Relaxed surfaces of Ag2CdSiSe2S2 (C2)

Miller indices refer to the conventional cell with roughly a = 13.1 Å, b = 5.8 Å, c = 5.8 Å, beta = 115.6°. A slab's termination, or an adsorbate's site, needn't be the most stable one. Unless it was free, the lattice is the bulk crystal's, which may come from another functional.

A (100) slab with H added as an adsorbate (4 Ag, 2 Cd, 1 H, 4 S, 4 Se and 2 Si atoms, net moment 0.3 μB), relaxed in r2SCAN with the first 11 atoms held:
17
Lattice="5.6753 0 0 0 5.6842 0 0 0 26.2243" pbc="T T F"
Ag 0.029 0.083 7.137
Se 4.243 2.014 7.45
S 1.463 3.972 7.615
Cd 2.882 0.127 8.862
Si 0.075 2.986 8.918
S 1.158 1.615 10.164
Se 4.529 4.299 10.357
Ag 2.78 2.791 11.64
Ag 5.617 0.438 12.084
Se 1.691 4.614 13.367
S 3.995 1.614 13.56
Si 2.959 0.22 14.788
Cd 0.048 3.025 14.905
S 4.218 4.77 16.065
Se 1.587 1.243 16.347
Ag 2.099 3.909 16.907
H 0.663 3.633 17.61

A (100) slab with H added as an adsorbate (4 Ag, 2 Cd, 1 H, 4 S, 4 Se and 2 Si atoms, net moment 0.3 μB), relaxed in r2SCAN with the first 11 atoms held:
17
Lattice="5.6753 0 0 0 5.6842 0 0 0 26.2243" pbc="T T F"
Ag 0.029 0.083 7.137
Se 4.243 2.014 7.45
S 1.463 3.972 7.615
Cd 2.882 0.127 8.862
Si 0.075 2.986 8.918
S 1.158 1.615 10.164
Se 4.529 4.299 10.357
Ag 2.78 2.791 11.64
Ag 5.617 0.438 12.084
Se 1.691 4.614 13.367
S 3.995 1.614 13.56
Si 2.949 0.211 14.79
Cd 0.048 3.102 14.884
S 4.291 4.867 16.075
Se 1.395 1.104 16.312
Ag 2.419 3.392 16.69
H 1.426 4.85 16.792

A (100) slab (4 Ag, 2 Cd, 4 S, 4 Se and 2 Si atoms), relaxed in r2SCAN with the first 11 atoms held:
16
Lattice="5.6753 0 0 0 5.6842 0 0 0 26.2243" pbc="T T F"
Ag 0.029 0.083 7.137
Se 4.243 2.014 7.45
S 1.463 3.972 7.615
Cd 2.882 0.127 8.862
Si 0.075 2.986 8.918
S 1.158 1.615 10.164
Se 4.529 4.299 10.357
Ag 2.78 2.791 11.64
Ag 5.617 0.438 12.084
Se 1.691 4.614 13.367
S 3.995 1.614 13.56
Si 2.917 0.241 14.807
Cd 0.048 3.101 14.863
S 4.307 4.942 16.111
Se 1.412 1.217 16.276
Ag 2.897 3.13 16.598

A (100) slab with CO added as an adsorbate (8 Ag, 1 C, 4 Cd, 1 O, 8 S, 8 Se and 4 Si atoms), relaxed in r2SCAN with the first 18 atoms held:
34
Lattice="5.6753 5.6842 0 -5.6753 5.6842 0 0 0 26.2243" pbc="T T F"
Ag 0.029 0.083 7.137
Ag 0.029 5.767 7.137
Se -1.433 2.014 7.45
Se -1.433 7.698 7.45
S 1.463 3.972 7.615
S 1.463 9.656 7.615
Si 0.075 2.986 8.918
Cd -2.794 5.811 8.862
Cd 2.882 5.811 8.862
Si 0.075 8.67 8.918
S 1.158 1.615 10.164
S 1.158 7.299 10.164
Se -1.147 4.299 10.357
Se -1.147 9.984 10.357
Ag 2.78 2.791 11.64
Ag 2.78 8.475 11.64
Ag -0.058 0.438 12.084
Ag -0.058 6.122 12.084
Se -4.007 4.596 13.355
Se 1.721 4.653 13.365
S 4.027 7.327 13.547
S -1.7 7.263 13.579
Cd 0.088 3.112 14.832
Si -2.775 5.862 14.809
Si 2.919 5.991 14.8
Cd 0.023 8.799 14.842
S -1.406 4.847 16.087
S 4.286 4.971 16.106
Se 1.483 7.052 16.247
Se -4.258 6.886 16.28
Ag 2.864 3.153 16.526
Ag -2.246 2.801 17.155
C -1.323 1.878 18.797
O -1 1.211 19.648

A (100) slab (8 Ag, 4 Cd, 8 S, 8 Se and 4 Si atoms), relaxed in r2SCAN with the first 18 atoms held:
32
Lattice="5.6753 5.6842 0 -5.6753 5.6842 0 0 0 26.2243" pbc="T T F"
Ag 0.029 0.083 7.137
Ag 0.029 5.767 7.137
Se -1.433 2.014 7.45
Se -1.433 7.698 7.45
S 1.463 3.972 7.615
S 1.463 9.656 7.615
Si 0.075 2.986 8.918
Cd -2.794 5.811 8.862
Cd 2.882 5.811 8.862
Si 0.075 8.67 8.918
S 1.158 1.615 10.164
S 1.158 7.299 10.164
Se -1.147 4.299 10.357
Se -1.147 9.984 10.357
Ag 2.78 2.791 11.64
Ag 2.78 8.475 11.64
Ag -0.058 0.438 12.084
Ag -0.058 6.122 12.084
Se -3.976 4.62 13.366
Se 1.698 4.62 13.365
S -1.676 7.305 13.561
S 3.999 7.306 13.56
Si -2.755 5.931 14.805
Si 2.922 5.93 14.803
Cd 0.056 3.101 14.862
Cd 0.061 8.78 14.861
S -1.365 4.945 16.104
S 4.314 4.944 16.098
Se -4.261 6.899 16.279
Se 1.417 6.896 16.28
Ag -2.798 3.147 16.575
Ag 2.876 3.15 16.571

A (100) slab (6 Ag, 3 Cd, 6 S, 6 Se and 3 Si atoms), relaxed in r2SCAN:
24
Lattice="5.6753 0 0 0 5.6842 0 0 0 32.1399" pbc="T T F"
Ag 0.042 0.083 8.383
Se 4.26 2.011 8.688
S 1.473 3.974 8.853
Cd 2.891 0.13 10.099
Si 0.09 2.984 10.16
S 1.213 1.654 11.412
Se 4.502 4.264 11.593
Ag 2.772 2.812 13.018
Ag 5.602 0.429 13.206
Se 1.626 4.661 14.635
S 4.056 1.525 14.816
Si 2.901 0.232 16.07
Cd 0.037 3.074 16.07
S 4.056 4.624 17.324
Se 1.626 1.487 17.505
Ag 5.602 0.035 18.934
Ag 2.772 3.336 19.122
Se 4.502 1.884 20.547
S 1.213 4.495 20.728
Cd 2.891 0.334 22.041
Si 0.09 3.164 21.979
S 1.473 2.174 23.287
Se 4.26 4.137 23.452
Ag 0.042 0.381 23.756

A (100) slab (6 Ag, 3 Cd, 6 S, 6 Se and 3 Si atoms), relaxed in r2SCAN with the first 12 atoms held:
24
Lattice="5.6753 0 0 0 5.6842 0 0 0 30.6214" pbc="T T F"
S 4.106 4.499 11.42
Se 1.621 1.309 11.59
Ag 2.776 3.175 13.116
Ag 5.613 5.584 13.123
Se 4.458 1.765 14.648
S 1.268 4.26 14.818
Cd 2.888 0.155 16.077
Si 0.087 2.997 16.077
S 1.268 1.734 17.336
Se 4.458 4.228 17.506
Ag 5.613 0.41 19.031
Ag 2.776 2.819 19.038
Ag 2.005 2.017 7.293
Ag 0.063 0.244 7.94
Se 1.83 4.359 8.637
S 3.959 1.463 8.882
Cd 0.073 2.942 10.131
Si 2.927 0.086 10.19
Se 1.595 4.662 20.482
S 4.105 1.5 20.657
Si 2.926 0.206 21.944
Cd 0.019 3.101 22.088
S 4.076 4.698 23.215
Se 1.634 1.426 23.339

A (100) slab (6 Ag, 3 Cd, 6 S, 6 Se and 3 Si atoms), relaxed in r2SCAN with the first 12 atoms held:
24
Lattice="5.6753 0 0 0 5.6842 0 0 0 30.6214" pbc="T T F"
S 4.106 4.499 11.42
Se 1.621 1.309 11.59
Ag 2.776 3.175 13.116
Ag 5.613 5.584 13.123
Se 4.458 1.765 14.648
S 1.268 4.26 14.818
Cd 2.888 0.155 16.077
Si 0.087 2.997 16.077
S 1.268 1.734 17.336
Se 4.458 4.228 17.506
Ag 5.613 0.41 19.031
Ag 2.776 2.819 19.038
Ag 2.067 2.069 7.285
Ag 0.077 0.335 7.856
Se 1.81 4.408 8.622
S 3.967 1.485 8.905
Cd 0.096 2.96 10.134
Si 2.934 0.092 10.189
Se 1.587 4.653 20.482
S 4.104 1.497 20.657
Si 2.924 0.198 21.94
Cd 0.017 3.091 22.093
S 4.068 4.682 23.205
Se 1.627 1.41 23.332

A (310) slab (8 Ag, 4 Cd, 8 S, 8 Se and 4 Si atoms), relaxed in r2SCAN with the first 13 atoms held:
32
Lattice="5.6842 0 0 -2.7648 10.3665 0 0 0 26.8169" pbc="T T F"
Se 4.228 3.906 11.228
Ag 2.819 6.162 11.526
Se -0.999 7.981 12.12
Cd -2.61 10.086 12.397
S 1.734 1.768 12.506
Ag 0.41 3.828 13.14
S 1.495 6.037 13.677
Si 0.232 7.725 14.037
Se 1.464 9.612 14.467
Ag 2.819 1.501 14.765
Se 4.685 3.32 15.358
Cd 3.074 5.425 15.636
S -1.031 7.474 15.745
S 4.216 5.034 7.386
Se -1.568 8.645 7.517
Si 3.355 6.688 8.168
Se 1.93 2.341 8.784
Ag 0.406 0.244 8.975
Cd 0.236 4.304 9.176
S 1.629 6.605 9.344
Ag -0.02 8.659 9.636
S 4.145 0.249 10.495
Si 2.986 2.038 10.78
Ag 2.947 9.33 16.766
S 1.469 1.294 16.868
Si 0.299 3.056 17.258
Se 1.297 5.115 17.623
Ag 0.415 7.986 17.577
Cd 3.489 0.698 18.337
Ag 3.227 4.141 18.761
S -0.668 2.663 19.117
Se 1.958 9.013 19.181

A (201) slab (8 Ag, 4 Cd, 8 S, 8 Se and 4 Si atoms), relaxed in r2SCAN with the first 12 atoms held:
32
Lattice="5.6753 0 0 2.8376 10.3141 0 0 0 26.8113" pbc="T T F"
S 4.106 4.227 11.074
Ag 2.776 2.17 11.704
Se 4.458 0.136 12.15
Cd 5.726 8.311 12.397
Se 7.296 6.172 12.644
Ag 5.613 4.139 13.091
S 1.268 2.082 13.72
Si 5.763 0.326 14.027
S 4.106 8.883 14.334
Ag 2.776 6.826 14.964
Se 4.458 4.793 15.411
Cd 2.888 2.654 15.657
S 4.165 2.911 7.334
S 6.815 9.708 7.594
Si 3.325 1.261 8.15
Se 1.809 5.706 8.761
Ag 5.954 7.809 8.951
Cd 5.796 3.737 9.137
Se 1.534 1.388 9.479
Ag 8.187 9.707 9.705
S 4.025 7.78 10.491
Si 2.903 5.962 10.744
Se 4.301 0.424 15.798
Ag 5.196 8.856 16.682
S 6.93 6.734 16.957
Si 5.815 4.922 17.276
S 1.109 3.011 17.504
Ag 0.261 0.317 17.694
Cd 3.259 7.286 18.462
Ag 2.923 3.816 18.769
Se 4.571 9.336 19.183
Se 4.831 5.24 19.325

A (101) slab (10 Ag, 5 Cd, 10 S, 10 Se and 5 Si atoms), relaxed in r2SCAN:
40
Lattice="5.6753 0 0 0 16.3011 0 0 0 23.0231" pbc="T T F"
Se 4.323 1.774 6.677
S 3.957 10.158 7.117
Se 4.53 5.946 7.469
S 4.276 13.586 7.516
Cd 3.107 3.688 7.803
Ag 3.479 15.975 7.783
Ag 3.08 8.014 8.052
Si 3.302 11.856 8.058
Ag 5.126 1.768 9.123
Ag 5.281 9.744 9.228
S 1.08 3.97 9.351
Si 0.017 5.831 9.401
Se 1.556 11.743 9.426
S 1.125 7.673 9.533
Cd 0.109 14.068 9.587
Se 1.602 16.195 9.632
Ag 2.731 3.505 11.158
Se 4.357 5.651 11.292
S 4.123 1.433 11.468
Cd 2.796 7.821 11.512
Si 2.891 15.971 11.512
S 4.123 14.208 11.555
Se 4.357 9.99 11.731
Ag 2.731 12.136 11.865
Cd 0.109 1.573 13.436
Se 1.602 15.747 13.391
S 1.125 7.969 13.491
Se 1.556 3.898 13.597
Si 0.017 9.81 13.622
S 1.08 11.671 13.672
Ag 5.281 5.897 13.795
Ag 5.126 13.873 13.9
Si 3.302 3.785 14.965
Ag 3.08 7.627 14.971
Cd 3.107 11.953 15.22
Ag 3.479 15.967 15.24
S 4.276 2.055 15.507
Se 4.53 9.695 15.554
S 3.957 5.483 15.906
Se 4.323 13.867 16.346
